Relaxed structures from a DFT study of Al(N(CH3)2)3 adsorbed on Al/Rh-terminated RhAl(110) precovered with 12.4 F per nm²

They can include metastable forms and reference structures, such as a clean host or a free molecule. Learned potentials proposed many of the starting structures, and made any amorphous part.

A slab (Al57C6F22H18N3Rh56), relaxed in rev-vdW-DF2 with the first 56 atoms held:
162
Lattice="14.6469 0 0 -4.8823 12.0831 0 0 0 27.5" pbc="T T F"
Al 3.662 0 6
Al 10.985 0 6
Rh 1.221 0.863 6
Rh 8.544 0.863 6
Al 6.103 1.726 6
Al 13.426 1.726 6
Rh 3.662 2.589 6
Rh 10.985 2.589 6
Al 1.221 3.452 6
Al 8.544 3.452 6
Rh -1.221 4.315 6
Rh 6.103 4.315 6
Al 3.662 5.178 6
Al 10.985 5.178 6
Rh 1.221 6.042 6
Rh 8.544 6.042 6
Al -1.221 6.905 6
Al 6.103 6.905 6
Rh 3.662 7.768 6
Rh 10.985 7.768 6
Al 1.221 8.631 6
Al 8.544 8.631 6
Rh -1.221 9.494 6
Rh 6.103 9.494 6
Al -3.662 10.357 6
Al 3.662 10.357 6
Rh 1.221 11.22 6
Rh 8.544 11.22 6
Al 0 0 8.114
Al 7.323 0 8.114
Rh 4.882 0.863 8.114
Rh 12.206 0.863 8.114
Al 2.441 1.726 8.114
Al 9.765 1.726 8.114
Rh 0 2.589 8.114
Rh 7.323 2.589 8.114
Al 4.882 3.452 8.114
Al 12.206 3.452 8.114
Rh 2.441 4.315 8.114
Rh 9.765 4.315 8.114
Al 0 5.178 8.114
Al 7.323 5.178 8.114
Rh -2.441 6.042 8.114
Rh 4.882 6.042 8.114
Al 2.441 6.905 8.114
Al 9.765 6.905 8.114
Rh 0 7.768 8.114
Rh 7.323 7.768 8.114
Al -2.441 8.631 8.114
Al 4.882 8.631 8.114
Rh 2.441 9.494 8.114
Rh 9.765 9.494 8.114
Al 0 10.357 8.114
Al 7.323 10.357 8.114
Rh -2.441 11.22 8.114
Rh 4.882 11.22 8.114
Rh -1.226 4.306 10.13
Al 3.661 -0.001 10.182
Rh 8.56 0.841 10.207
Rh 1.222 0.888 10.214
Al 6.067 1.702 10.18
Al 13.408 1.745 10.157
Rh 3.654 2.602 10.197
Rh 10.964 2.597 10.183
Al 8.548 3.452 10.229
Rh 6.103 4.321 10.212
Al 10.987 5.145 10.227
Al 3.696 5.186 10.224
Rh 8.533 6.049 10.223
Rh 1.217 6.056 10.163
Al -1.188 6.902 10.177
Rh 3.686 7.727 10.158
Rh 11 7.745 10.22
Al 1.225 8.637 10.198
Al 8.539 8.645 10.183
Rh -1.217 9.491 10.186
Rh 6.1 9.463 10.189
Al 3.652 10.331 10.217
Al -3.664 10.362 10.188
Rh 1.234 11.191 10.203
Rh 8.535 11.237 10.175
Al 1.231 3.496 10.256
Al 6.092 6.886 10.286
Al 6.124 12.072 10.253
Rh 4.874 0.685 12.134
Rh 7.265 2.481 12.069
Rh -0.068 2.623 12.113
Rh -2.326 5.998 12.075
Rh 0.036 7.767 12.109
Rh 9.742 9.546 12.093
Rh -2.471 11.296 12.108
Rh 12.266 0.882 12.158
Rh 9.764 4.3 12.173
Rh 2.499 4.453 12.233
Rh 7.409 7.805 12.191
Rh 2.53 9.231 12.168
Rh 4.888 11.177 12.168
Al 7.149 5.25 12.443
Rh 4.791 6.042 12.447
Al 4.93 8.495 12.403
Al -2.357 8.66 12.415
Al 9.791 1.686 12.53
Al 2.454 1.941 12.538
Al 10.022 6.908 12.517
Al 2.364 11.855 12.502
Al 0.034 0.06 12.638
Al 2.478 6.859 13.331
F -1.191 4.765 13.442
F 8.34 0.87 13.55
F 1.354 0.979 13.698
F 5.941 2.966 13.706
Al 0.54 4.665 13.685
F 11.312 7.787 13.706
F 5.421 9.61 13.709
F 7.935 9.577 13.683
F -1.8 9.867 13.733
Al 4.422 3.823 13.806
F 7.995 4.64 13.824
F 8.883 7.006 13.817
F 0.496 9.168 13.945
Al -0.067 10.831 13.929
Al 7.415 11.218 13.921
F 3.559 2.194 14.024
F 0.677 6.474 13.969
F 1.764 11.261 14.125
F 12.806 2.284 14.153
F 10.23 2.085 14.313
F 9.146 11.685 14.317
F 11.011 4.55 14.356
H 3.686 9.218 14.771
Al 11.533 3.065 14.994
H 7.229 7.985 15.048
Al 4.711 6.314 15.08
F 0.63 3.991 15.227
N 2.958 7.237 15.232
F -0.583 11.547 15.348
F 6.563 11.553 15.315
C 3.141 8.684 15.557
N 4.6 4.414 15.652
H 6.758 4.477 15.681
H 2.157 9.155 15.677
H 2.561 3.86 16.07
C 6.974 7.937 16.107
H 6.041 2.941 16.233
C 5.926 4.035 16.242
H 1.804 5.665 16.152
C 2.056 6.716 16.299
N 5.807 7.119 16.317
H 1.119 7.293 16.304
C 3.554 3.812 16.528
H 3.71 8.801 16.493
H 6.817 8.972 16.476
F 11.634 3.02 16.638
H 7.852 7.527 16.647
H 3.789 2.748 16.689
H 5.977 4.383 17.284
H 2.532 6.839 17.285
H 3.527 4.31 17.51
C 5.484 6.987 17.722
H 4.621 6.325 17.885
H 5.247 7.971 18.177
H 6.34 6.574 18.293

A slab (Al57C6F22H18N3Rh56), relaxed in rev-vdW-DF2 with the first 56 atoms held:
162
Lattice="14.6469 0 0 -4.8823 12.0831 0 0 0 27.5" pbc="T T F"
Al 3.662 0 6
Al 10.985 0 6
Rh 1.221 0.863 6
Rh 8.544 0.863 6
Al 6.103 1.726 6
Al 13.426 1.726 6
Rh 3.662 2.589 6
Rh 10.985 2.589 6
Al 1.221 3.452 6
Al 8.544 3.452 6
Rh -1.221 4.315 6
Rh 6.103 4.315 6
Al 3.662 5.178 6
Al 10.985 5.178 6
Rh 1.221 6.042 6
Rh 8.544 6.042 6
Al -1.221 6.905 6
Al 6.103 6.905 6
Rh 3.662 7.768 6
Rh 10.985 7.768 6
Al 1.221 8.631 6
Al 8.544 8.631 6
Rh -1.221 9.494 6
Rh 6.103 9.494 6
Al -3.662 10.357 6
Al 3.662 10.357 6
Rh 1.221 11.22 6
Rh 8.544 11.22 6
Al 0 0 8.114
Al 7.323 0 8.114
Rh 4.882 0.863 8.114
Rh 12.206 0.863 8.114
Al 2.441 1.726 8.114
Al 9.765 1.726 8.114
Rh 0 2.589 8.114
Rh 7.323 2.589 8.114
Al 4.882 3.452 8.114
Al 12.206 3.452 8.114
Rh 2.441 4.315 8.114
Rh 9.765 4.315 8.114
Al 0 5.178 8.114
Al 7.323 5.178 8.114
Rh -2.441 6.042 8.114
Rh 4.882 6.042 8.114
Al 2.441 6.905 8.114
Al 9.765 6.905 8.114
Rh 0 7.768 8.114
Rh 7.323 7.768 8.114
Al -2.441 8.631 8.114
Al 4.882 8.631 8.114
Rh 2.441 9.494 8.114
Rh 9.765 9.494 8.114
Al 0 10.357 8.114
Al 7.323 10.357 8.114
Rh -2.441 11.22 8.114
Rh 4.882 11.22 8.114
Al 3.675 -0.001 10.171
Rh 8.559 0.844 10.199
Rh 1.224 0.882 10.181
Al 6.076 1.706 10.199
Al 13.437 1.728 10.165
Rh 3.671 2.595 10.214
Rh 10.978 2.584 10.197
Al 1.216 3.45 10.193
Al 8.55 3.444 10.23
Rh -1.204 4.312 10.164
Rh 6.114 4.335 10.213
Al 10.997 5.149 10.202
Rh 1.229 6.035 10.179
Rh 8.533 6.061 10.205
Al -1.186 6.904 10.234
Rh 3.673 7.725 10.152
Rh 10.986 7.793 10.213
Al 1.219 8.63 10.204
Al 8.531 8.649 10.197
Rh -1.229 9.489 10.179
Rh 6.086 9.464 10.187
Al 3.651 10.331 10.189
Al -3.685 10.378 10.196
Rh 1.231 11.182 10.202
Rh 8.512 11.225 10.159
Al 6.127 12.079 10.231
Al 3.689 5.171 10.253
Al 6.085 6.886 10.273
Rh 4.908 0.612 12.142
Rh 7.299 2.456 12.095
Rh -0.054 2.617 12.108
Rh 9.714 4.405 12.138
Rh -2.418 5.997 12.112
Rh 9.729 9.588 12.12
Rh 4.896 11.219 12.14
Rh -2.535 11.345 12.108
Rh 12.224 0.922 12.151
Rh 2.471 4.263 12.151
Rh 0.183 7.684 12.187
Rh 7.363 7.809 12.19
Rh 2.552 9.318 12.152
Rh 4.731 6.059 12.43
Al -2.258 8.64 12.414
Al 4.924 8.551 12.372
Al 7.093 5.263 12.48
Al 9.971 7.047 12.549
Al 2.464 11.977 12.532
Al 2.381 1.754 12.562
Al 9.885 1.821 12.622
Al -0.076 5.135 12.688
Al 2.472 6.971 13.276
F 8.701 0.852 13.687
Al 4.426 3.738 13.66
F 11.232 8.005 13.686
F 5.607 9.673 13.739
F -1.653 9.891 13.656
F 12.945 2.482 13.778
F 6.022 3.046 13.75
F 7.992 4.713 13.846
F 1.398 5.483 13.848
F 8.829 7.084 13.842
F 8.094 9.704 13.778
F 13.55 0.001 13.945
F 3.707 2.011 13.873
Al 0.049 10.785 13.94
Al 7.019 11.061 13.87
Al -4.21 11.793 13.864
F 1.169 1.441 14.097
F 10.527 2.721 14.091
F 0.578 9.112 14.073
F 1.896 11.267 14.114
F 11.232 5.147 14.222
F -0.945 4.734 14.277
Al 12.105 3.727 14.67
H 3.949 9.088 14.875
Al 4.527 6.195 15.038
H 7.039 7.838 15.001
N 2.833 7.27 15.205
F -3.919 10.948 15.265
F -0.453 11.548 15.339
F 6.429 11.591 15.334
H 2.125 3.989 15.494
N 4.25 4.293 15.526
C 3.233 8.657 15.583
H 2.347 9.303 15.611
H 6.347 4.161 15.983
H 1.412 5.877 16.036
C 2.991 3.78 16.135
H 0.945 7.589 16.134
C 6.832 7.728 16.07
C 1.791 6.885 16.2
H 3.058 2.688 16.261
H 5.418 2.659 16.269
F 12.186 3.484 16.304
C 5.39 3.758 16.338
N 5.674 6.896 16.284
H 7.738 7.295 16.538
H 6.69 8.74 16.505
H 3.707 8.663 16.576
H 2.82 4.231 17.125
H 2.206 6.952 17.219
H 5.257 4.035 17.394
C 5.365 6.74 17.69
H 4.452 6.144 17.844
H 6.191 6.241 18.236
H 5.211 7.724 18.18

A slab (Al57C6F22H18N3Rh56), relaxed in rev-vdW-DF2 with the first 56 atoms held:
162
Lattice="14.6469 0 0 -4.8823 12.0831 0 0 0 27.5" pbc="T T F"
Al 3.662 0 6
Al 10.985 0 6
Rh 1.221 0.863 6
Rh 8.544 0.863 6
Al 6.103 1.726 6
Al 13.426 1.726 6
Rh 3.662 2.589 6
Rh 10.985 2.589 6
Al 1.221 3.452 6
Al 8.544 3.452 6
Rh -1.221 4.315 6
Rh 6.103 4.315 6
Al 3.662 5.178 6
Al 10.985 5.178 6
Rh 1.221 6.042 6
Rh 8.544 6.042 6
Al -1.221 6.905 6
Al 6.103 6.905 6
Rh 3.662 7.768 6
Rh 10.985 7.768 6
Al 1.221 8.631 6
Al 8.544 8.631 6
Rh -1.221 9.494 6
Rh 6.103 9.494 6
Al -3.662 10.357 6
Al 3.662 10.357 6
Rh 1.221 11.22 6
Rh 8.544 11.22 6
Al 0 0 8.114
Al 7.323 0 8.114
Rh 4.882 0.863 8.114
Rh 12.206 0.863 8.114
Al 2.441 1.726 8.114
Al 9.765 1.726 8.114
Rh 0 2.589 8.114
Rh 7.323 2.589 8.114
Al 4.882 3.452 8.114
Al 12.206 3.452 8.114
Rh 2.441 4.315 8.114
Rh 9.765 4.315 8.114
Al 0 5.178 8.114
Al 7.323 5.178 8.114
Rh -2.441 6.042 8.114
Rh 4.882 6.042 8.114
Al 2.441 6.905 8.114
Al 9.765 6.905 8.114
Rh 0 7.768 8.114
Rh 7.323 7.768 8.114
Al -2.441 8.631 8.114
Al 4.882 8.631 8.114
Rh 2.441 9.494 8.114
Rh 9.765 9.494 8.114
Al 0 10.357 8.114
Al 7.323 10.357 8.114
Rh -2.441 11.22 8.114
Rh 4.882 11.22 8.114
Rh 1.21 0.86 10.246
Rh 8.534 0.861 10.245
Al 6.099 1.75 10.177
Al 13.422 1.752 10.178
Rh 3.667 2.568 10.173
Rh 10.99 2.57 10.168
Al 1.219 3.431 10.211
Al 8.542 3.43 10.211
Rh -1.2 4.335 10.182
Rh 6.123 4.335 10.182
Al 3.688 5.157 10.207
Al 11.011 5.16 10.203
Rh 1.234 6.028 10.227
Rh 8.557 6.023 10.232
Al -1.21 6.915 10.207
Al 6.115 6.914 10.208
Rh 3.67 7.741 10.22
Rh 10.991 7.743 10.221
Al 1.216 8.658 10.169
Al 8.539 8.658 10.172
Rh -1.228 9.49 10.169
Rh 6.096 9.491 10.171
Al -3.666 10.337 10.226
Al 3.656 10.336 10.221
Rh 1.228 11.237 10.181
Rh 8.552 11.238 10.184
Al -1.219 12.063 10.201
Al 6.106 12.066 10.201
Rh 4.825 0.937 12.075
Rh 12.138 0.953 12.076
Rh 0.017 7.829 12.095
Rh 7.347 7.822 12.099
Rh -0.052 2.598 12.154
Rh 7.274 2.589 12.156
Rh 2.584 4.174 12.158
Rh 9.92 4.167 12.155
Rh -2.412 6.026 12.154
Rh 4.916 6.027 12.156
Rh 2.413 9.442 12.15
Rh 9.737 9.445 12.157
Rh -2.315 11.123 12.17
Rh 5.006 11.124 12.164
Al 0.173 5.183 12.489
Al 7.507 5.17 12.515
Al 2.485 6.818 12.463
Al 9.804 6.817 12.469
Al 2.435 11.97 12.462
Al 9.762 11.975 12.457
Al 2.374 1.667 12.68
Al 9.688 1.662 12.701
Al -2.464 8.617 12.683
Al 4.86 8.617 12.682
F -1.064 5.135 13.747
F 8.773 5.931 13.745
F 1.428 5.964 13.736
F 1.063 11.73 13.681
F 8.396 11.766 13.681
F 1.058 0.71 13.755
F 8.396 0.667 13.759
F 6.259 5.164 13.755
F 3.561 7.606 13.755
F 10.881 7.602 13.76
F 5.718 2.662 13.922
F 13.051 2.624 14
Al 4.212 3.51 13.965
Al 11.556 3.503 13.952
F 0.834 9.294 14.023
F 8.146 9.331 14.003
Al -0.47 10.454 13.976
Al 6.823 10.475 13.951
F 3.168 2.037 14.336
F 10.475 2.059 14.347
F -1.687 9.012 14.286
F 5.634 9.024 14.285
F 3.943 4.501 15.278
F 11.328 4.495 15.278
F -0.896 11.304 15.351
F 6.461 11.317 15.355
H 0.414 4.442 15.57
H -4.178 10.83 15.654
H 1.171 2.835 15.781
C 0.729 3.688 16.314
H 8.835 10.853 16.382
H 2.404 0.426 16.46
C 9.9 11.02 16.588
H 1.522 4.158 16.927
H 10.212 1.341 16.955
H -1.508 5.074 16.991
N 0.372 0.282 17.073
H 11.139 2.851 17.145
N -0.404 3.271 17.121
Al 13.753 1.547 17.265
H 10.243 10.263 17.32
C 1.775 0.538 17.36
C 10.91 1.887 17.617
C -1.082 4.391 17.748
N 12.111 1.104 17.845
H 1.915 1.548 17.768
H 6.285 11.293 17.825
H -2.727 11.895 18.104
H 12.75 4.046 18.399
H -0.373 4.975 18.366
C 6.946 11.905 18.465
H 10.38 2.079 18.571
H 7.871 11.343 18.65
H 6.434 12.051 19.436

A slab (Al56F22Rh56), relaxed in rev-vdW-DF2 with the first 56 atoms held:
134
Lattice="14.6469 0 0 -4.8823 12.0831 0 0 0 27.5" pbc="T T F"
Al 3.662 0 6
Al 10.985 0 6
Rh 1.221 0.863 6
Rh 8.544 0.863 6
Al 6.103 1.726 6
Al 13.426 1.726 6
Rh 3.662 2.589 6
Rh 10.985 2.589 6
Al 1.221 3.452 6
Al 8.544 3.452 6
Rh -1.221 4.315 6
Rh 6.103 4.315 6
Al 3.662 5.178 6
Al 10.985 5.178 6
Rh 1.221 6.042 6
Rh 8.544 6.042 6
Al -1.221 6.905 6
Al 6.103 6.905 6
Rh 3.662 7.768 6
Rh 10.985 7.768 6
Al 1.221 8.631 6
Al 8.544 8.631 6
Rh -1.221 9.494 6
Rh 6.103 9.494 6
Al -3.662 10.357 6
Al 3.662 10.357 6
Rh 1.221 11.22 6
Rh 8.544 11.22 6
Al 0 0 8.114
Al 7.323 0 8.114
Rh 4.882 0.863 8.114
Rh 12.206 0.863 8.114
Al 2.441 1.726 8.114
Al 9.765 1.726 8.114
Rh 0 2.589 8.114
Rh 7.323 2.589 8.114
Al 4.882 3.452 8.114
Al 12.206 3.452 8.114
Rh 2.441 4.315 8.114
Rh 9.765 4.315 8.114
Al 0 5.178 8.114
Al 7.323 5.178 8.114
Rh -2.441 6.042 8.114
Rh 4.882 6.042 8.114
Al 2.441 6.905 8.114
Al 9.765 6.905 8.114
Rh 0 7.768 8.114
Rh 7.323 7.768 8.114
Al -2.441 8.631 8.114
Al 4.882 8.631 8.114
Rh 2.441 9.494 8.114
Rh 9.765 9.494 8.114
Al 0 10.357 8.114
Al 7.323 10.357 8.114
Rh -2.441 11.22 8.114
Rh 4.882 11.22 8.114
Rh 8.53 0.854 10.127
Al 10.992 0.005 10.192
Rh 1.216 0.873 10.194
Al 6.08 1.719 10.215
Al 13.426 1.745 10.196
Rh 3.678 2.587 10.195
Rh 10.955 2.572 10.158
Al 1.244 3.445 10.213
Al 8.517 3.464 10.239
Rh -1.234 4.293 10.165
Rh 6.09 4.315 10.213
Al 3.662 5.205 10.245
Al 11.011 5.168 10.165
Rh 1.242 6.03 10.202
Rh 8.55 6.054 10.167
Al -1.23 6.845 10.213
Al 6.136 6.902 10.165
Rh 3.669 7.778 10.163
Rh 10.995 7.768 10.169
Al 8.568 8.637 10.206
Rh -1.2 9.471 10.158
Rh 6.124 9.502 10.217
Al -3.641 10.35 10.153
Rh 1.218 11.186 10.177
Rh 8.535 11.237 10.216
Al 3.646 0.016 10.277
Al 1.244 8.582 10.261
Al 3.668 10.312 10.293
Rh 12.174 0.97 12.14
Rh -0.005 2.634 12.095
Rh 2.479 4.271 12.127
Rh 4.927 6.242 12.081
Rh 7.322 7.777 12.097
Rh 9.831 9.502 12.087
Rh 5.005 0.723 12.235
Rh 7.424 2.436 12.192
Rh 9.841 4.349 12.151
Rh 12.124 6.112 12.223
Rh -0.099 7.661 12.177
Rh -2.529 11.206 12.159
Rh 4.864 11.368 12.201
Rh 2.307 9.553 12.289
Al 5.007 3.715 12.442
Al -0.113 10.289 12.43
Al 2.459 12.013 12.359
Al 0.02 0.094 12.535
Al 7.305 10.389 12.489
Al 9.789 1.839 12.684
Al 9.692 6.829 12.656
F 4.694 7.813 13.647
F 8.485 11.302 13.641
F 4.806 2.473 13.668
F 12.752 2.546 13.739
F 2.265 2.697 13.727
F -0.06 4.441 13.665
F 6.141 4.683 13.691
Al 7.977 4.648 13.788
Al 1.599 7.039 13.818
Al -2.45 8.239 13.778
Al 2.488 0.986 13.851
Al 11.506 3.765 13.854
F 2.75 5.786 13.894
F 8.121 6.475 13.868
F -0.753 9.307 13.882
Al 4.837 9.526 13.897
F 6.694 9.461 13.994
F -3.138 9.812 14.045
F 10.438 7.586 14.149
F 0.69 0.719 14.151
Al -0.981 5.82 14.229
F 10.39 2.35 14.396
F 2.259 8.526 14.372
F 12.408 4.721 15.105
F 0.504 6.427 15.127
F -1.826 7.274 15.139
F 3.299 0.475 15.208
F 8.246 4.125 15.347
F 4.395 10.087 15.395
